Relaxed structures from a DFT study of O at the asymmetric 35.4° grain boundary (1 -4 1)/(-11 -4 5) (Σ27) in bcc Mo

They can include metastable forms and reference structures, such as a clean host or a free molecule. Learned potentials proposed many of the starting structures, and made any amorphous part.

The boundary with its guests taken out again (Mo250), relaxed in r2SCAN:
250
Lattice="10.4499 0 -0.0102 0.475 12.0915 0.0013 -4.6888 2.1073 31.3911" pbc="T T T"
Mo 3.086 3.476 0.312
Mo 8.318 3.472 0.312
Mo 4.983 7.502 0.409
Mo 10.211 7.497 0.415
Mo 1.664 11.532 0.385
Mo 6.887 11.531 0.382
Mo 0.24 2.354 1.071
Mo 5.467 2.351 1.074
Mo 7.358 6.388 1.13
Mo 2.14 6.392 1.152
Mo 4.035 10.399 1.168
Mo 9.265 10.397 1.184
Mo 2.607 1.227 1.805
Mo 7.836 1.222 1.815
Mo 4.494 5.279 1.83
Mo 9.729 5.276 1.808
Mo 1.17 9.287 1.916
Mo 6.405 9.291 1.915
Mo 1.658 4.166 2.517
Mo 6.874 4.16 2.513
Mo 0.233 12.194 2.601
Mo 5.461 12.192 2.606
Mo 3.541 8.169 2.665
Mo 8.776 8.171 2.678
Mo 4.048 3.029 3.233
Mo 9.271 3.032 3.238
Mo 0.68 7.077 3.388
Mo 5.889 7.069 3.355
Mo 2.598 11.066 3.372
Mo 7.834 11.067 3.381
Mo 1.223 1.895 4.012
Mo 6.459 1.893 4.026
Mo 8.288 5.976 4.092
Mo 3.008 6.001 4.202
Mo -0.237 9.926 4.217
Mo 4.992 9.941 4.152
Mo 0.152 4.867 4.726
Mo 5.376 4.866 4.729
Mo 3.562 0.778 4.767
Mo 8.811 0.788 4.778
Mo 2.073 8.826 4.93
Mo 7.338 8.787 4.932
Mo 2.663 3.737 5.305
Mo 7.903 3.772 5.311
Mo 6.441 11.748 5.574
Mo 1.207 11.783 5.551
Mo 4.395 7.73 5.699
Mo 9.82 7.577 5.87
Mo 5.053 2.497 6.071
Mo -0.096 2.605 6.112
Mo 6.662 6.591 6.268
Mo 3.45 10.5 6.282
Mo 8.691 10.485 6.31
Mo 1.248 5.045 7.109
Mo 7.831 2.017 7.19
Mo 2.511 2.169 7.209
Mo 6.47 4.344 7.334
Mo 0.845 9.718 7.432
Mo 6.043 9.652 7.373
Mo 3.853 5.178 7.491
Mo 2.387 7.533 7.557
Mo -0.389 12.218 7.596
Mo 4.769 12.188 7.581
Mo 9.049 5.082 7.751
Mo 8.002 7.822 7.873
Mo 5.086 2.724 8.648
Mo -0.065 2.88 8.593
Mo 7.105 12.458 8.642
Mo 1.903 12.504 8.663
Mo 4.788 7.902 8.868
Mo 3.329 10.206 8.913
Mo 8.593 10.301 9.002
Mo -0.285 7.933 9.056
Mo 6.249 5.715 9.405
Mo 1.016 5.677 9.479
Mo 2.361 3.367 9.62
Mo 7.621 3.279 9.705
Mo -1.446 1.01 9.98
Mo 3.751 0.994 9.97
Mo 5.704 10.738 10.099
Mo 0.515 10.766 10.141
Mo 1.952 8.469 10.313
Mo 7.147 8.493 10.326
Mo 3.394 6.19 10.504
Mo 8.608 6.194 10.536
Mo -0.486 3.889 10.9
Mo 4.747 3.891 10.888
Mo 0.944 1.53 11.162
Mo 6.17 1.501 11.169
Mo 2.858 11.292 11.381
Mo 8.082 11.306 11.395
Mo -0.909 8.987 11.605
Mo 4.306 8.976 11.566
Mo 0.515 6.712 11.848
Mo 5.728 6.709 11.799
Mo 1.924 4.38 12.113
Mo 7.135 4.384 12.101
Mo 3.321 2.069 12.37
Mo 8.555 2.061 12.392
Mo 0.017 11.82 12.626
Mo 5.231 11.812 12.616
Mo 6.669 9.516 12.834
Mo 1.459 9.517 12.851
Mo 2.878 7.215 13.061
Mo 8.095 7.212 13.062
Mo -0.935 4.921 13.331
Mo 4.284 4.923 13.32
Mo 0.479 2.594 13.595
Mo 5.7 2.592 13.589
Mo 2.387 12.36 13.847
Mo 7.613 12.355 13.853
Mo -1.404 10.036 14.085
Mo 3.82 10.033 14.079
Mo 0.023 7.734 14.334
Mo 5.245 7.732 14.314
Mo 1.44 5.429 14.576
Mo 6.664 5.434 14.565
Mo 2.861 3.114 14.832
Mo 8.082 3.119 14.826
Mo -0.459 12.882 15.086
Mo 4.761 12.879 15.072
Mo 0.976 10.563 15.334
Mo 6.196 10.556 15.326
Mo 2.395 8.252 15.578
Mo 7.617 8.253 15.57
Mo -1.412 5.951 15.816
Mo 3.811 5.951 15.808
Mo 0.009 3.647 16.061
Mo 5.23 3.641 16.052
Mo 1.444 1.324 16.314
Mo 6.664 1.321 16.3
Mo -1.877 11.085 16.561
Mo 3.344 11.089 16.554
Mo -0.458 8.77 16.821
Mo 4.766 8.775 16.81
Mo 0.961 6.472 17.072
Mo 6.182 6.469 17.053
Mo 2.385 4.171 17.307
Mo 7.609 4.168 17.301
Mo -1.408 1.849 17.534
Mo 3.818 1.844 17.539
Mo 0.506 11.612 17.797
Mo 5.726 11.61 17.791
Mo 1.921 9.28 18.066
Mo 7.141 9.283 18.055
Mo -1.89 6.992 18.324
Mo 3.328 6.989 18.325
Mo 4.746 4.686 18.535
Mo -0.464 4.688 18.553
Mo 0.975 2.392 18.77
Mo 6.189 2.384 18.76
Mo -2.35 12.143 18.994
Mo 2.884 12.135 19.016
Mo -0.929 9.82 19.285
Mo 4.281 9.823 19.273
Mo 5.69 7.492 19.538
Mo 0.478 7.494 19.587
Mo 1.899 5.227 19.82
Mo 7.114 5.216 19.781
Mo -1.877 2.897 19.991
Mo 3.347 2.912 20.005
Mo 0.035 12.703 20.217
Mo 5.261 12.673 20.225
Mo 1.458 10.312 20.498
Mo 6.691 10.314 20.486
Mo -2.402 8.01 20.85
Mo 2.812 8.014 20.882
Mo -0.942 5.711 21.06
Mo 4.254 5.735 21.074
Mo 5.69 3.438 21.245
Mo 0.501 3.466 21.288
Mo 2.455 13.21 21.416
Mo 7.651 13.194 21.407
Mo -1.415 10.924 21.682
Mo 3.845 10.836 21.767
Mo 5.189 8.527 21.907
Mo -0.043 8.489 21.981
Mo 6.49 6.27 22.33
Mo -2.388 3.903 22.385
Mo 2.877 3.998 22.474
Mo 1.418 6.301 22.519
Mo -0.9 1.745 22.744
Mo 4.302 1.7 22.723
Mo 1.119 11.479 22.738
Mo 6.27 11.323 22.794
Mo -1.797 6.382 23.513
Mo -2.844 9.121 23.635
Mo 1.437 2.015 23.805
Mo 6.594 1.986 23.79
Mo 3.818 6.67 23.829
Mo 2.353 9.025 23.895
Mo 5.36 4.485 23.954
Mo 0.162 4.551 24.013
Mo -0.265 9.86 24.052
Mo 3.694 12.034 24.178
Mo -1.626 12.186 24.196
Mo 4.957 9.159 24.277
Mo -2.486 3.718 25.076
Mo 2.755 3.704 25.105
Mo -0.457 7.613 25.119
Mo 6.301 11.598 25.274
Mo 1.152 11.706 25.315
Mo -3.614 6.627 25.517
Mo 1.811 6.473 25.687
Mo 4.999 2.42 25.835
Mo -0.236 2.456 25.812
Mo -1.698 10.432 26.076
Mo 3.543 10.466 26.081
Mo -1.133 5.417 26.455
Mo 4.132 5.377 26.456
Mo -2.606 13.416 26.609
Mo 2.644 13.426 26.619
Mo 0.829 9.337 26.658
Mo 6.053 9.337 26.66
Mo 1.213 4.262 27.234
Mo 6.442 4.278 27.17
Mo 3.198 8.202 27.184
Mo -2.082 8.227 27.295
Mo -0.253 12.311 27.36
Mo 4.982 12.309 27.374
Mo -1.629 3.136 28.005
Mo 3.607 3.137 28.014
Mo 0.316 7.134 28.031
Mo 5.526 7.126 27.998
Mo -3.065 11.172 28.148
Mo 2.157 11.175 28.154
Mo -2.571 6.032 28.709
Mo 2.665 6.034 28.721
Mo 0.745 2.011 28.78
Mo 5.973 2.009 28.785
Mo -0.668 10.043 28.873
Mo 4.547 10.038 28.869
Mo -0.199 4.912 29.472
Mo 5.036 4.916 29.47
Mo -3.524 8.928 29.579
Mo 1.712 8.925 29.556
Mo -1.631 12.981 29.571
Mo 3.598 12.976 29.581
Mo -3.059 3.806 30.203
Mo 2.17 3.805 30.218
Mo 4.065 7.811 30.234
Mo -1.152 7.816 30.256
Mo 5.965 11.849 30.315
Mo 0.738 11.853 30.312
Mo -0.682 2.673 31.004
Mo 4.541 2.672 31.002
Mo -4.006 6.706 30.972
Mo 1.222 6.701 30.977
Mo -2.113 10.732 31.074
Mo 3.12 10.727 31.074
